Relaxed structures from a DFT study of the intrinsic stacking fault on (111) in a random fcc Cu0.75Zn0.25 alloy

They can include metastable forms and reference structures, such as a clean host or a free molecule. Learned potentials proposed many of the starting structures, and made any amorphous part.

The alloy (54 Cu and 18 Zn atoms), relaxed in r2SCAN:
72
Lattice="7.6952 -4.4428 0 0 8.8857 0 -1.2825 0.7405 12.5797" pbc="T T T"
Cu 5.13 1.484 1.037
Cu 6.403 3.698 1.034
Zn 3.885 -0.753 1.087
Cu 6.421 -0.734 1.069
Zn -0.011 1.456 1.067
Cu 2.57 1.504 1.058
Zn 1.309 3.735 1.062
Cu 3.866 3.721 1.055
Cu -0.013 5.92 1.054
Cu 2.577 5.924 1.077
Cu 5.141 5.905 1.091
Cu 1.262 8.126 1.072
Zn 6.435 2.24 3.088
Cu 1.298 6.646 3.147
Cu 6.412 -2.205 3.172
Cu -0.023 0.024 3.162
Zn 2.522 0.001 3.161
Cu 5.139 -0.004 3.157
Cu 1.27 2.235 3.175
Zn 3.829 2.263 3.158
Cu 0.018 4.435 3.152
Cu 2.572 4.464 3.179
Cu 5.133 4.472 3.163
Cu 3.862 6.651 3.174
Cu 6.412 -3.682 5.247
Cu 5.146 -1.506 5.249
Zn 6.421 0.695 5.221
Cu 0.029 2.946 5.237
Cu 3.841 0.739 5.253
Cu 1.284 0.762 5.264
Cu 2.566 2.973 5.267
Cu 5.129 2.979 5.251
Cu 1.3 5.172 5.256
Cu 3.861 5.163 5.262
Zn 0.022 7.436 5.25
Zn 2.616 7.374 5.291
Cu 0.013 1.477 7.334
Cu 2.547 1.493 7.322
Cu 1.297 3.727 7.332
Cu 5.108 5.915 7.348
Cu 3.858 -0.755 7.36
Zn 6.448 -0.807 7.355
Cu 1.29 -0.743 7.353
Zn 5.073 1.506 7.356
Cu 3.824 3.719 7.356
Zn 6.409 3.755 7.391
Cu 0.002 5.924 7.354
Cu 2.563 5.912 7.367
Zn 2.558 -0.013 9.408
Cu 6.405 2.227 9.448
Zn 1.264 2.287 9.408
Cu 2.571 4.459 9.439
Cu 3.853 6.633 9.433
Cu 1.274 6.653 9.43
Cu 6.395 -2.254 9.457
Cu -0.008 0.007 9.452
Zn 5.156 -0.016 9.512
Cu 3.835 2.241 9.461
Cu 5.111 4.44 9.461
Cu 0.004 4.471 9.452
Cu 5.107 2.949 11.536
Cu -0.023 2.98 11.532
Cu 2.567 2.983 11.545
Cu 1.289 5.162 11.523
Cu 3.859 5.152 11.536
Cu 6.391 5.166 11.531
Zn 2.611 7.325 11.547
Zn -0.048 7.37 11.543
Cu 5.134 -1.506 11.561
Cu 3.842 0.748 11.555
Cu 6.397 0.731 11.558
Zn 1.251 0.792 11.572

The alloy (54 Cu and 18 Zn atoms), relaxed in r2SCAN:
72
Lattice="7.6952 -4.4428 0 0 8.8857 0 0 -1.4809 12.581" pbc="T T T"
Zn 5.174 -1.468 1.033
Cu 6.414 0.768 1.038
Cu 0.011 2.96 1.041
Zn 2.584 2.989 1.049
Cu 1.302 5.199 1.043
Cu 6.403 -3.73 1.061
Cu 2.559 -1.488 1.052
Zn 1.231 0.718 1.102
Cu 3.848 0.759 1.069
Cu 7.669 2.948 1.066
Cu 5.142 2.958 1.055
Cu 3.868 5.17 1.062
Zn 3.814 -2.235 3.143
Cu 6.414 -2.241 3.14
Zn 0.016 4.469 3.082
Cu 1.265 6.701 3.141
Cu 7.689 -4.439 3.181
Cu 2.559 0.013 3.173
Zn 5.107 0.063 3.186
Cu 1.301 2.217 3.161
Cu 3.848 2.251 3.174
Cu 6.414 2.255 3.161
Cu 2.577 4.443 3.153
Cu 5.145 4.43 3.16
Cu 6.432 -3.728 5.248
Cu 5.119 -1.48 5.243
Cu 1.311 0.727 5.246
Zn 0.001 2.917 5.214
Zn 1.297 5.219 5.241
Cu 2.569 -1.459 5.25
Cu 3.841 0.76 5.269
Cu 6.411 0.763 5.255
Cu 5.142 2.945 5.266
Cu 2.58 2.959 5.261
Zn 3.901 5.153 5.286
Cu 0 7.422 5.251
Cu 5.146 -2.977 7.348
Cu 1.299 -0.747 7.328
Cu 3.827 -0.726 7.314
Zn 6.354 -0.719 7.346
Cu 2.581 1.51 7.333
Cu 6.394 3.694 7.35
Cu 2.57 5.92 7.339
Zn 0.039 1.415 7.36
Cu 5.104 1.5 7.358
Zn 7.688 1.529 7.391
Cu 1.279 3.703 7.35
Cu 3.847 3.692 7.367
Zn 3.845 -2.239 9.383
Zn 2.548 0.063 9.407
Cu 3.853 2.238 9.449
Cu 2.554 4.43 9.416
Cu 5.136 4.413 9.435
Cu 7.684 -4.481 9.46
Zn 6.443 -2.24 9.513
Cu 5.121 0.019 9.455
Cu 7.684 0 9.451
Cu 1.291 2.247 9.455
Cu 6.393 2.219 9.467
Cu 1.274 6.67 9.45
Cu 5.129 -1.469 11.546
Cu 1.266 0.746 11.534
Cu 6.387 0.732 11.537
Cu 3.862 0.755 11.539
Cu 2.562 2.945 11.521
Cu 5.142 2.93 11.54
Cu 7.673 2.943 11.543
Zn 1.224 5.146 11.534
Zn 3.872 5.109 11.531
Cu 6.435 -3.744 11.551
Cu 7.689 -1.502 11.564
Zn 2.567 -1.446 11.561

The alloy (54 Cu and 18 Zn atoms), relaxed in r2SCAN:
72
Lattice="7.6952 -4.4428 0 0 8.8857 0 1.2825 0.7405 12.5798" pbc="T T T"
Cu 3.85 0.761 1.046
Cu 6.414 0.751 1.036
Cu 5.146 2.974 1.042
Cu 7.673 2.957 1.047
Cu 1.287 5.181 1.048
Cu 2.551 7.388 1.045
Zn 5.176 -1.48 1.058
Cu 7.7 -1.469 1.064
Zn 1.232 0.734 1.095
Zn 2.584 3 1.055
Cu 3.865 5.18 1.061
Cu 6.403 5.167 1.056
Zn 3.82 -0.734 3.124
Zn 7.715 1.495 3.111
Cu 1.284 3.683 3.148
Cu 2.583 5.909 3.128
Cu 7.673 -2.953 3.173
Cu 6.435 -0.73 3.155
Cu 2.543 1.493 3.165
Zn 5.112 1.532 3.153
Cu 3.854 3.727 3.161
Cu 6.409 3.734 3.152
Cu 5.14 5.916 3.155
Cu 1.262 8.153 3.154
Cu 7.724 -1.505 5.247
Cu 6.415 0.745 5.244
Cu 1.279 0.756 5.246
Cu 3.856 0.75 5.249
Cu 2.604 2.944 5.239
Cu 7.673 2.984 5.247
Zn 1.306 5.14 5.217
Zn 2.55 7.418 5.249
Zn 5.192 -1.494 5.266
Cu 5.136 2.98 5.261
Cu 3.869 5.184 5.256
Cu 6.423 5.169 5.263
Cu 6.43 -0.756 7.344
Cu 3.852 -0.749 7.328
Cu 2.585 1.471 7.328
Cu 5.112 1.495 7.313
Zn 7.639 1.502 7.343
Cu 3.865 3.729 7.333
Cu 7.676 -2.973 7.354
Zn 1.324 3.635 7.354
Cu 6.387 3.721 7.36
Cu 2.565 5.922 7.351
Cu 5.131 5.92 7.359
Zn 1.273 8.194 7.385
Cu 6.42 -2.25 9.434
Cu 2.558 0.002 9.444
Zn 5.124 -0.018 9.371
Zn 3.829 2.285 9.405
Cu 5.136 4.463 9.442
Cu 1.272 6.664 9.444
Cu 3.837 6.652 9.412
Zn 7.723 -0.017 9.511
Cu 1.272 2.184 9.455
Cu 6.404 2.238 9.454
Cu 7.678 4.438 9.466
Cu 2.573 4.471 9.454
Zn 5.155 -1.55 11.527
Cu 1.262 0.726 11.538
Cu 6.406 0.746 11.547
Zn 3.844 0.774 11.549
Cu 7.67 2.948 11.539
Cu 2.545 2.973 11.538
Cu 5.144 2.981 11.536
Cu 3.847 5.169 11.522
Cu 6.425 5.156 11.537
Zn 2.506 7.362 11.529
Cu 7.718 -1.516 11.556
Cu 1.274 5.164 11.565

The alloy (54 Cu and 18 Zn atoms), relaxed in r2SCAN:
72
Lattice="7.6952 -4.4428 0 0 8.8857 0 -1.2825 0.7405 12.576" pbc="T T T"
Cu 6.416 0.749 1.024
Cu 5.147 2.974 1.033
Cu 1.292 5.178 1.042
Cu -0.02 7.405 1.036
Zn 5.169 -1.476 1.056
Zn 1.23 0.735 1.098
Cu 3.851 0.759 1.051
Cu 0.003 2.978 1.069
Zn 2.588 2.995 1.053
Cu 3.865 5.18 1.068
Cu 6.404 5.171 1.061
Cu 2.555 7.386 1.058
Cu 5.14 -2.965 3.148
Zn 5.111 1.53 3.146
Cu 1.293 3.695 3.149
Cu 6.413 3.737 3.141
Zn 0.028 5.938 3.08
Cu 2.575 5.909 3.146
Cu 1.263 -0.724 3.156
Zn 3.805 -0.733 3.161
Cu 6.417 -0.736 3.152
Cu -0.017 1.501 3.167
Cu 2.543 1.498 3.164
Cu 3.853 3.725 3.154
Cu 6.418 -2.249 5.24
Cu 0.007 0.023 5.229
Cu 5.13 0.003 5.244
Cu 1.288 2.214 5.235
Cu 3.827 2.24 5.238
Cu 6.42 2.235 5.223
Zn 0.011 4.406 5.239
Cu 2.578 4.427 5.242
Cu 5.138 4.425 5.234
Cu 2.561 0.028 5.263
Zn 3.89 6.63 5.279
Zn 1.292 6.702 5.275
Cu 3.848 -0.753 7.334
Cu 1.28 -0.737 7.34
Cu 0.024 1.475 7.328
Cu 2.553 1.498 7.315
Zn 5.087 1.495 7.307
Cu 1.309 3.723 7.335
Zn 6.432 3.733 7.339
Cu -0.006 5.917 7.346
Zn 6.428 -0.798 7.362
Cu 3.835 3.721 7.352
Cu 2.567 5.919 7.364
Cu 5.132 5.901 7.37
Zn 2.558 -0.02 9.371
Cu 3.847 2.235 9.438
Cu 6.401 2.219 9.428
Zn 1.268 2.282 9.409
Cu 0.011 4.466 9.446
Cu 2.579 4.462 9.444
Cu 1.271 6.648 9.415
Cu 3.859 6.635 9.435
Cu -0.014 8.886 9.444
Cu 6.407 -2.255 9.457
Zn 5.152 -0.016 9.505
Cu 5.121 4.432 9.455
Cu 3.84 0.748 11.541
Cu 5.106 2.948 11.524
Cu -0.019 2.974 11.538
Cu 2.584 2.978 11.523
Cu 1.287 5.163 11.521
Cu 3.865 5.158 11.532
Cu 6.39 5.174 11.533
Zn 2.59 7.333 11.522
Zn -0.059 7.36 11.522
Cu 5.154 -1.513 11.553
Cu 6.408 0.718 11.55
Zn 1.278 0.77 11.55

The alloy (54 Cu and 18 Zn atoms), relaxed in r2SCAN:
72
Lattice="7.6952 -4.4428 0 0 8.8857 0 0 -1.4809 12.5764" pbc="T T T"
Cu 2.551 -1.502 1.047
Cu 6.414 0.745 1.021
Cu 3.851 0.757 1.04
Cu 5.147 2.973 1.04
Cu 7.674 2.965 1.03
Cu 1.29 5.178 1.038
Cu 6.407 -3.715 1.063
Zn 5.166 -1.481 1.051
Zn 1.235 0.736 1.09
Cu 0.005 2.978 1.06
Zn 2.592 2.995 1.053
Cu 3.868 5.179 1.061
Cu 1.261 -0.723 3.148
Zn 3.804 -0.739 3.147
Cu 6.416 -0.74 3.147
Zn 5.112 1.525 3.144
Cu 1.296 3.692 3.145
Cu 6.413 3.734 3.148
Zn 0.025 5.941 3.071
Cu 2.582 5.906 3.132
Cu 5.143 -2.97 3.15
Cu 7.683 -2.943 3.168
Cu 2.552 1.496 3.167
Cu 3.855 3.724 3.162
Cu 7.693 -4.423 5.233
Cu 6.428 -2.238 5.238
Cu 2.566 0.023 5.247
Cu 5.119 0.007 5.245
Cu 1.308 2.207 5.229
Cu 6.413 2.234 5.239
Zn 0.007 4.407 5.217
Cu 2.583 4.422 5.238
Cu 5.146 4.423 5.237
Zn 1.306 6.694 5.241
Zn 3.902 -2.253 5.277
Cu 3.847 2.231 5.251
Cu 6.387 -3.701 7.328
Cu 2.572 -1.469 7.33
Cu 5.141 -1.476 7.342
Cu 1.284 0.747 7.318
Cu 3.836 0.751 7.321
Zn 0.044 2.921 7.342
Cu 2.581 2.953 7.332
Cu 5.108 2.97 7.33
Cu 3.844 5.147 7.33
Cu 1.294 5.184 7.342
Zn 6.362 0.76 7.367
Zn 7.683 3.011 7.376
Zn 3.836 -2.252 9.367
Cu 7.678 0.003 9.429
Zn 2.547 0.063 9.405
Cu 3.862 2.24 9.437
Cu 2.553 4.423 9.411
Cu 5.145 4.41 9.427
Cu 1.269 6.66 9.433
Cu 7.692 -4.44 9.459
Zn 6.43 -2.24 9.478
Cu 5.114 0.006 9.451
Cu 1.297 2.245 9.451
Cu 6.403 2.22 9.463
Zn 2.557 -1.453 11.539
Cu 5.123 -1.478 11.531
Cu 7.686 -1.503 11.542
Cu 6.385 0.727 11.531
Cu 1.267 0.755 11.539
Cu 3.863 0.759 11.527
Cu 2.568 2.943 11.524
Cu 5.147 2.934 11.537
Cu 7.675 2.958 11.53
Zn 1.219 5.14 11.517
Zn 3.871 5.111 11.514
Cu 6.433 -3.732 11.552

The alloy (54 Cu and 18 Zn atoms), relaxed in r2SCAN:
72
Lattice="7.6952 -4.4428 0 0 8.8857 0 1.2825 0.7405 12.5852" pbc="T T T"
Zn 5.175 -1.477 1.044
Cu 7.707 -1.465 1.048
Cu 3.864 0.756 1.041
Cu 6.42 0.751 1.016
Zn 2.595 2.991 1.045
Cu 5.146 2.972 1.042
Cu 7.671 2.972 1.029
Cu 1.288 5.173 1.035
Cu 2.55 7.39 1.044
Zn 1.239 0.737 1.076
Cu 3.863 5.174 1.066
Cu 6.404 5.179 1.058
Zn 3.808 -0.741 3.141
Cu 6.421 -0.74 3.131
Zn 5.113 1.523 3.145
Zn 7.718 1.498 3.065
Cu 1.298 3.693 3.138
Cu 6.412 3.738 3.14
Cu 2.581 5.908 3.128
Cu 5.142 5.917 3.148
Cu 1.262 8.167 3.143
Cu 7.687 -2.942 3.161
Cu 2.554 1.495 3.157
Cu 3.855 3.724 3.161
Cu 6.428 -2.241 5.228
Cu 2.567 0.02 5.243
Cu 5.123 0.001 5.236
Zn 7.701 -0.042 5.208
Cu 1.312 2.204 5.229
Cu 3.848 2.232 5.249
Cu 6.411 2.241 5.234
Cu 2.584 4.431 5.241
Cu 5.143 4.426 5.243
Cu 7.692 4.463 5.23
Zn 1.302 6.693 5.23
Zn 3.9 6.635 5.275
Cu 5.145 -1.495 7.339
Zn 7.735 -1.549 7.34
Cu 1.296 0.727 7.317
Cu 3.828 0.752 7.305
Zn 6.361 0.77 7.338
Cu 2.583 2.981 7.319
Cu 5.105 2.984 7.334
Cu 1.283 5.181 7.337
Cu 3.843 5.173 7.349
Cu 6.389 5.177 7.326
Cu 2.565 7.394 7.325
Zn 7.688 3.01 7.372
Cu 7.674 -2.998 9.443
Zn 3.825 -0.773 9.36
Zn 2.523 1.525 9.401
Cu 5.121 1.503 9.433
Cu 7.703 1.493 9.448
Cu 1.296 3.724 9.438
Cu 3.851 3.711 9.428
Cu 6.395 3.704 9.443
Cu 2.557 5.902 9.418
Cu 5.128 5.893 9.426
Cu 1.264 8.141 9.441
Zn 6.456 -0.74 9.476
Cu 7.729 -1.502 11.54
Cu 1.261 0.738 11.533
Zn 3.871 0.775 11.543
Cu 6.423 0.754 11.535
Cu 2.56 2.978 11.53
Cu 5.147 2.977 11.521
Cu 7.662 2.96 11.531
Cu 1.263 5.158 11.527
Cu 3.837 5.162 11.521
Cu 6.42 5.158 11.542
Zn 2.485 7.353 11.542
Zn 5.143 -1.554 11.557

The alloy (54 Cu and 18 Zn atoms), relaxed in r2SCAN:
72
Lattice="7.6951 -4.4428 0 0 8.8855 0 -1.2825 0.7405 12.58" pbc="T T T"
Zn 1.289 -0.68 1.028
Zn 1.28 3.647 1.021
Cu 6.402 -0.768 1.07
Cu 3.848 -0.723 1.078
Cu -0.019 1.477 1.068
Cu 2.594 1.49 1.06
Cu 5.114 1.5 1.075
Cu 3.871 3.706 1.055
Cu 6.403 3.722 1.068
Zn -0.048 5.903 1.067
Cu 2.556 5.921 1.067
Cu 5.145 5.91 1.071
Cu 2.565 0.014 3.149
Cu 5.17 0.013 3.133
Cu 1.286 2.196 3.149
Cu 3.869 2.214 3.148
Zn 2.596 4.417 3.149
Zn 3.911 -2.189 3.155
Cu 6.442 -2.223 3.164
Cu -0.009 0.02 3.167
Cu 6.397 2.23 3.163
Cu 0.003 4.423 3.163
Cu 5.157 4.443 3.161
Zn 1.268 6.681 3.194
Cu 5.143 -1.503 5.242
Zn 3.874 0.69 5.199
Cu 6.425 0.732 5.228
Cu 0.008 2.947 5.224
Cu 5.126 2.988 5.241
Cu 6.408 -3.687 5.257
Cu 1.28 0.74 5.253
Zn 2.556 2.977 5.265
Cu 1.275 5.178 5.276
Cu 3.864 5.191 5.272
Zn -0.027 7.425 5.296
Cu 2.566 7.391 5.281
Zn 6.439 -0.788 7.286
Cu -0.012 1.458 7.348
Zn 5.167 1.546 7.347
Cu 0.015 5.914 7.347
Cu 2.575 5.917 7.343
Cu 5.119 5.916 7.345
Cu 3.843 -0.756 7.351
Zn 2.516 1.461 7.41
Cu 1.29 3.701 7.359
Cu 3.847 3.729 7.364
Cu 6.407 3.736 7.367
Cu 1.276 8.137 7.361
Cu 6.405 -2.243 9.434
Cu -0.016 0.015 9.448
Cu 6.419 2.242 9.448
Cu 2.581 4.433 9.443
Cu 5.125 4.461 9.425
Cu 3.846 6.636 9.436
Zn 1.283 6.679 9.421
Cu 2.547 -0.009 9.47
Zn 5.094 -0.025 9.469
Cu 1.272 2.209 9.468
Cu 3.834 2.237 9.452
Zn 0.03 4.41 9.48
Cu 6.4 -3.681 11.518
Cu 6.408 0.742 11.536
Cu 1.271 0.751 11.529
Cu -0.013 2.929 11.543
Cu 2.536 2.979 11.541
Zn 5.119 3.025 11.509
Cu 1.287 5.174 11.549
Cu 3.839 5.189 11.537
Cu -0.004 7.411 11.546
Cu 5.137 -1.499 11.551
Zn 3.817 0.771 11.591
Zn 2.565 7.378 11.588

The alloy (54 Cu and 18 Zn atoms), relaxed in r2SCAN:
72
Lattice="7.6951 -4.4428 0 0 8.8855 0 0 -1.4809 12.5791" pbc="T T T"
Cu 6.417 -3.698 1.039
Cu 7.673 -1.481 1.045
Cu 1.253 0.745 1.049
Zn 2.551 2.924 0.995
Cu 5.132 2.967 1.044
Zn 1.221 5.204 1.04
Cu 5.149 -1.489 1.076
Zn 2.56 -1.433 1.09
Cu 3.843 0.741 1.079
Cu 6.393 0.748 1.08
Cu 7.68 2.996 1.067
Cu 3.851 5.175 1.055
Cu 3.841 -2.214 3.144
Cu 6.451 -2.218 3.13
Cu 5.143 -0.017 3.148
Cu 1.283 2.216 3.141
Cu 0.024 0.01 3.161
Cu 2.556 -0.001 3.173
Cu 7.672 -0.005 3.16
Zn 3.876 2.191 3.152
Cu 6.431 2.226 3.154
Zn 2.542 4.469 3.177
Zn 5.19 4.478 3.15
Cu 1.26 6.686 3.176
Cu 6.422 -3.724 5.245
Zn 5.152 -1.532 5.194
Cu 1.286 0.732 5.231
Cu 6.408 0.767 5.238
Cu 0.013 2.949 5.225
Cu 2.559 -1.48 5.257
Zn 3.842 0.753 5.272
Cu 2.559 2.959 5.258
Cu 5.142 2.971 5.27
Cu 7.688 2.979 5.26
Zn 1.25 5.203 5.293
Cu 3.845 5.169 5.27
Cu 5.122 -2.979 7.347
Zn 6.45 -0.676 7.336
Zn 0.024 1.43 7.29
Cu 1.302 3.689 7.337
Cu 3.859 3.695 7.333
Cu 6.405 3.689 7.341
Cu 1.272 -0.761 7.35
Zn 3.8 -0.76 7.41
Cu 2.576 1.485 7.351
Cu 5.134 1.507 7.364
Cu 7.694 1.511 7.371
Cu 2.56 5.917 7.353
Cu 7.687 -4.47 9.443
Cu 3.87 2.209 9.439
Cu 6.416 2.23 9.436
Cu 5.139 4.407 9.423
Cu 0.014 4.457 9.447
Zn 2.57 4.46 9.406
Cu 1.274 6.682 9.448
Zn 6.376 -2.25 9.463
Cu 3.829 -2.226 9.471
Cu 2.559 -0.009 9.467
Cu 5.13 0.013 9.452
Zn 1.314 2.19 9.473
Cu 6.421 -3.726 11.547
Cu 2.545 -1.463 11.54
Cu 7.688 -1.487 11.539
Cu 1.258 0.721 11.534
Cu 3.839 0.748 11.52
Zn 6.442 0.78 11.539
Cu 2.57 2.954 11.534
Cu 5.139 2.952 11.531
Zn 3.873 5.142 11.549
Cu 1.297 5.204 11.535
Cu 0.006 7.417 11.529
Zn 5.105 -1.46 11.592

The alloy (54 Cu and 18 Zn atoms), relaxed in r2SCAN:
72
Lattice="7.6951 -4.4428 0 0 8.8855 0 1.2825 0.7405 12.5782" pbc="T T T"
Cu 7.666 -1.495 1.047
Cu 1.248 0.743 1.046
Zn 2.545 2.915 1.018
Zn 1.217 5.177 1.025
Cu 6.41 5.18 1.038
Cu 5.142 -1.474 1.059
Cu 6.389 0.748 1.071
Cu 3.846 0.757 1.081
Cu 5.135 2.965 1.053
Cu 7.68 2.987 1.06
Cu 3.85 5.179 1.059
Zn 2.556 7.473 1.072
Cu 7.717 -2.966 3.139
Cu 6.428 -0.736 3.126
Cu 5.132 1.474 3.146
Cu 7.68 1.499 3.137
Cu 1.257 3.69 3.149
Zn 3.842 3.663 3.144
Cu 6.432 3.707 3.133
Cu 3.871 -0.721 3.16
Cu 2.549 1.457 3.158
Zn 2.533 5.931 3.185
Zn 5.191 5.952 3.155
Cu 1.272 8.172 3.163
Cu 7.687 -1.517 5.224
Zn 6.428 0.687 5.197
Cu 2.569 2.951 5.228
Cu 7.706 2.985 5.235
Cu 1.283 5.169 5.239
Cu 5.13 -1.488 5.262
Cu 1.277 0.76 5.261
Cu 3.848 0.756 5.253
Zn 5.155 2.994 5.261
Cu 3.854 5.192 5.266
Cu 6.436 5.19 5.261
Zn 2.567 7.447 5.287
Cu 7.69 -2.976 7.344
Cu 6.408 -0.762 7.34
Zn 7.731 1.544 7.336
Zn 1.302 3.645 7.281
Cu 3.86 3.707 7.348
Cu 2.583 5.914 7.335
Cu 5.147 5.918 7.334
Cu 3.852 -0.745 7.353
Cu 2.558 1.46 7.352
Zn 5.087 1.466 7.4
Cu 6.421 3.731 7.364
Cu 1.288 8.173 7.366
Cu 6.422 -2.258 9.424
Cu 2.558 0.016 9.443
Cu 1.275 2.193 9.439
Cu 6.413 2.237 9.448
Cu 5.152 4.433 9.436
Cu 7.702 4.449 9.435
Cu 1.294 6.677 9.444
Zn 3.85 6.679 9.4
Cu 5.115 -0.003 9.464
Zn 7.66 -0.032 9.451
Cu 3.844 2.215 9.466
Zn 2.594 4.412 9.469
Zn 5.151 -1.525 11.542
Cu 7.703 -1.505 11.548
Cu 1.29 0.752 11.531
Cu 3.829 0.761 11.535
Cu 2.541 2.944 11.534
Cu 5.12 2.974 11.527
Zn 7.725 3.001 11.539
Cu 1.269 5.173 11.531
Cu 3.851 5.17 11.534
Cu 6.42 5.172 11.532
Cu 2.576 7.419 11.531
Zn 6.386 0.767 11.581

The alloy (54 Cu and 18 Zn atoms), relaxed in r2SCAN:
72
Lattice="7.6951 -4.4428 0 0 8.8855 0 -1.2825 0.7405 12.5797" pbc="T T T"
Cu -0.022 2.947 1.049
Zn 2.551 2.914 1.012
Cu 5.137 2.968 1.044
Zn 1.22 5.179 1.026
Cu 6.411 5.179 1.036
Cu 5.147 -1.468 1.055
Zn 2.552 -1.412 1.056
Cu 1.248 0.744 1.052
Cu 6.394 0.746 1.07
Cu 3.85 0.761 1.076
Cu 3.85 5.183 1.051
Cu -0.017 7.428 1.068
Zn 5.191 -2.927 3.146
Cu 3.85 -0.723 3.133
Cu 6.445 -0.724 3.13
Cu 0.02 1.484 3.135
Cu 2.545 1.465 3.148
Cu 5.147 1.479 3.132
Cu 1.275 3.692 3.143
Zn 3.87 3.683 3.139
Cu 6.43 3.706 3.138
Cu 1.263 -0.713 3.164
Cu -0.019 5.934 3.152
Zn 2.544 5.943 3.186
Cu 6.439 -2.245 5.231
Cu -0.011 0.015 5.241
Cu 2.558 -0.005 5.238
Zn 5.14 -0.031 5.191
Cu 1.259 2.22 5.235
Zn 3.82 2.241 5.231
Cu 6.408 2.241 5.235
Cu 0.014 4.44 5.223
Cu 2.555 4.443 5.26
Cu 5.143 4.449 5.258
Zn 1.26 6.682 5.288
Cu 3.857 6.656 5.265
Cu 3.836 -0.755 7.346
Zn 6.449 -0.809 7.305
Cu 1.273 -0.735 7.34
Cu 1.3 3.706 7.338
Cu 0.004 5.908 7.336
Cu 2.583 5.913 7.34
Cu 5.13 5.902 7.34
Cu -0.01 1.455 7.352
Zn 2.514 1.474 7.368
Zn 5.163 1.535 7.362
Cu 3.853 3.728 7.351
Cu 6.431 3.716 7.356
Cu 6.406 -2.257 9.447
Cu -0.006 0.014 9.446
Cu 3.845 2.236 9.444
Cu 6.427 2.232 9.448
Cu 2.592 4.431 9.434
Cu 5.139 4.443 9.435
Cu 3.861 6.625 9.424
Zn 1.29 6.682 9.394
Cu 2.546 0.004 9.454
Zn 5.095 -0.037 9.452
Cu 1.282 2.213 9.456
Zn 0.036 4.41 9.467
Cu 6.421 -3.693 11.532
Cu 5.141 -1.505 11.547
Cu 6.4 0.725 11.533
Cu 1.266 0.765 11.534
Cu -0.02 2.939 11.532
Cu 2.556 2.974 11.516
Zn 5.16 3.001 11.537
Cu 1.289 5.17 11.529
Cu 3.856 5.174 11.531
Cu 0.01 7.419 11.526
Zn 2.59 7.364 11.533
Zn 3.821 0.769 11.574

The alloy (54 Cu and 18 Zn atoms), relaxed in r2SCAN:
72
Lattice="7.6951 -4.4428 0 0 8.8855 0 0 -1.4809 12.5772" pbc="T T T"
Cu 6.413 -3.705 1.038
Cu 7.675 -1.495 1.038
Zn 2.549 -1.416 1.049
Zn 2.556 2.915 1.011
Zn 1.217 5.177 1.019
Cu 3.849 5.183 1.047
Cu 5.146 -1.473 1.053
Cu 1.252 0.746 1.052
Cu 6.393 0.743 1.065
Cu 3.852 0.755 1.071
Cu 5.138 2.967 1.052
Cu 7.676 2.986 1.064
Zn 5.19 -2.932 3.144
Cu 3.852 -0.727 3.135
Cu 6.448 -0.729 3.124
Cu 0.022 1.485 3.134
Cu 2.558 1.464 3.144
Cu 5.149 1.474 3.137
Cu 7.677 1.495 3.145
Cu 1.278 3.691 3.139
Zn 3.87 3.678 3.144
Cu 6.432 3.705 3.145
Cu 1.268 -0.712 3.161
Zn 2.544 5.94 3.183
Cu 7.686 -4.426 5.234
Cu 6.43 -2.242 5.228
Cu 2.564 -0.003 5.238
Zn 5.158 -0.045 5.196
Cu 1.283 2.209 5.212
Cu 6.407 2.243 5.236
Cu 0.013 4.445 5.209
Cu 3.851 -2.231 5.263
Zn 3.836 2.236 5.256
Cu 2.556 4.442 5.257
Cu 5.139 4.451 5.254
Zn 1.256 6.69 5.286
Cu 6.408 -3.719 7.318
Cu 5.126 -1.491 7.33
Cu 1.27 0.709 7.327
Zn 0.03 2.948 7.27
Cu 2.573 2.966 7.333
Cu 5.129 2.977 7.348
Cu 1.297 5.195 7.331
Cu 3.864 5.189 7.327
Cu 2.562 -1.497 7.358
Zn 3.8 0.715 7.398
Zn 6.446 0.79 7.369
Cu 7.686 2.989 7.353
Cu 7.688 -4.466 9.445
Zn 6.374 -2.256 9.414
Cu 3.826 -2.207 9.433
Cu 5.131 0 9.445
Cu 0.011 4.431 9.431
Cu 5.142 4.422 9.421
Zn 2.572 4.466 9.394
Cu 1.264 6.675 9.435
Cu 2.557 -0.028 9.463
Zn 1.322 2.166 9.457
Cu 3.876 2.222 9.452
Cu 6.419 2.241 9.454
Cu 6.422 -3.724 11.54
Cu 2.544 -1.465 11.531
Cu 7.68 -1.499 11.514
Cu 1.265 0.718 11.534
Cu 3.84 0.75 11.52
Zn 6.437 0.778 11.533
Cu 2.565 2.95 11.527
Cu 5.14 2.957 11.54
Zn 3.87 5.147 11.525
Cu 1.287 5.193 11.516
Cu 0.011 7.416 11.54
Zn 5.103 -1.46 11.563
